Relaxed structures from a DFT study of Sn at the Σ7 (21-30)[0001] symmetric tilt grain boundary in hcp Ru

They can include metastable forms and reference structures, such as a clean host or a free molecule. Learned potentials proposed many of the starting structures, and made any amorphous part.

A slab (Ru108Sn, net moment 6.6 μB), relaxed in r2SCAN with the first 16 atoms held:
109
Lattice="4.2623 7.1544 0 -4.2623 7.1544 0 0 0 36.46" pbc="T T F"
Ru 1.067 2.347 16.278
Ru 1.067 9.502 16.278
Ru -1.064 6.462 17.182
Ru 3.198 6.462 17.182
Ru 1.067 4.999 17.436
Ru 1.067 12.153 17.436
Ru -1.064 8.826 17.639
Ru 3.198 8.826 17.639
Ru 1.067 2.718 18.807
Ru -1.064 4.32 18.838
Ru 1.067 9.873 18.807
Ru -1.064 11.473 18.838
Ru -3.195 7.293 19.244
Ru 1.067 7.293 19.244
Ru -1.064 8.841 20.022
Ru 3.198 8.842 20.022
Sn -3.195 7.461 5.686
Ru -1.029 4.426 6.492
Ru -1.099 11.58 6.492
Ru 1.067 2.879 6.716
Ru 1.067 10.035 6.758
Ru -1.031 6.927 7.315
Ru 3.165 6.927 7.315
Ru -3.195 5.408 7.559
Ru 1.067 5.466 7.582
Ru -1.066 2.351 8.156
Ru -1.063 9.505 8.156
Ru 1.067 8.012 8.44
Ru -3.195 8.018 8.451
Ru -1.064 4.926 9.014
Ru -1.064 12.081 9.014
Ru 1.067 3.404 9.301
Ru 1.067 10.551 9.31
Ru -1.066 7.472 9.898
Ru 3.2 7.472 9.898
Ru -3.195 5.953 10.207
Ru 1.067 5.951 10.215
Ru -1.062 2.874 10.795
Ru -1.066 10.028 10.795
Ru -3.195 8.491 11.073
Ru 1.067 8.491 11.069
Ru -1.067 5.44 11.715
Ru 3.201 5.44 11.715
Ru 1.067 3.912 11.99
Ru 1.067 11.061 11.988
Ru -1.065 7.976 12.543
Ru 3.199 7.976 12.543
Ru -3.195 6.452 12.911
Ru 1.067 6.451 12.908
Ru -1.066 3.386 13.449
Ru -1.063 10.541 13.449
Ru 1.067 1.855 13.682
Ru 1.067 9.008 13.683
Ru -1.065 5.927 14.389
Ru 3.199 5.927 14.389
Ru 1.067 4.401 14.68
Ru 1.067 11.557 14.683
Ru -1.065 8.488 15.115
Ru 3.199 8.488 15.115
Ru -3.195 6.97 15.549
Ru 1.067 6.97 15.55
Ru -1.064 3.915 16.168
Ru -1.065 11.069 16.168
Ru 1.067 4.814 20.316
Ru 1.067 11.969 20.316
Ru -1.064 6.302 20.596
Ru 3.198 6.302 20.596
Ru 1.067 2.236 21.374
Ru 1.067 9.39 21.374
Ru -1.064 3.785 21.547
Ru -1.064 10.939 21.547
Ru -3.195 6.845 22.091
Ru 1.067 6.845 22.091
Ru -1.064 8.362 22.53
Ru 3.198 8.362 22.53
Ru 1.067 4.296 23.026
Ru 1.067 11.45 23.026
Ru -1.064 5.835 23.304
Ru 3.198 5.835 23.304
Ru -3.195 8.877 23.977
Ru 1.067 8.877 23.977
Ru -1.064 3.266 24.227
Ru -1.064 10.42 24.227
Ru -3.196 6.339 24.78
Ru 1.067 6.338 24.779
Ru -1.064 7.86 25.15
Ru 3.198 7.86 25.15
Ru 1.067 3.783 25.695
Ru 1.067 10.938 25.695
Ru -1.064 5.309 25.961
Ru -1.064 12.463 25.961
Ru -3.195 8.409 26.614
Ru 1.067 8.409 26.614
Ru -1.064 2.785 26.908
Ru -1.064 9.939 26.909
Ru -3.196 5.825 27.438
Ru 1.067 5.825 27.438
Ru -1.064 7.34 27.794
Ru 3.198 7.34 27.794
Ru 1.067 3.287 28.35
Ru 1.067 10.441 28.35
Ru -1.064 4.813 28.643
Ru -1.064 11.967 28.643
Ru -3.195 7.731 29.193
Ru 1.067 7.731 29.193
Ru -1.064 2.219 29.443
Ru -1.064 9.373 29.443
Ru -3.196 5.501 29.958
Ru 1.067 5.501 29.958
